Relaxed structures from a DFT study of gaseous InH2Me; name: dihydrido(methyl)indium

They can include metastable forms and fragments. An ion may have rearranged or come apart. Learned potentials proposed many of the starting structures.

The neutral form of InH2Me (1 C, 5 H and 1 In atoms, singlet), relaxed in ωB97X-D3(BJ):
7
pbc="F F F"
In -1.109 0.105 -0.249
H -2.155 -1.249 -0.015
H -1.767 1.581 -0.852
C 0.979 -0.074 0.213
H 1.106 -0.326 1.268
H 1.422 -0.885 -0.37
H 1.524 0.847 0.004

The cation of InH2Me (1 C, 5 H and 1 In atoms, charge +1, doublet), relaxed in ωB97X-D3(BJ):
7
pbc="F F F"
In -1.425 0.116 -0.325
H -1.846 -1.44 0.096
H -1.412 1.702 -0.838
C 1.069 -0.08 0.242
H 0.938 -0.37 1.281
H 1.293 -0.863 -0.478
H 1.384 0.935 0.02

The anion of InH2Me (1 C, 5 H and 1 In atoms, charge -1, doublet), relaxed in ωB97X-D3(BJ):
7
pbc="F F F"
In -1.173 0.493 0.166
H -2.272 -0.923 0.126
H -1.437 1.534 -1.269
C 0.945 -0.186 0.237
H 1.125 -0.81 1.118
H 1.185 -0.776 -0.655
H 1.628 0.668 0.276
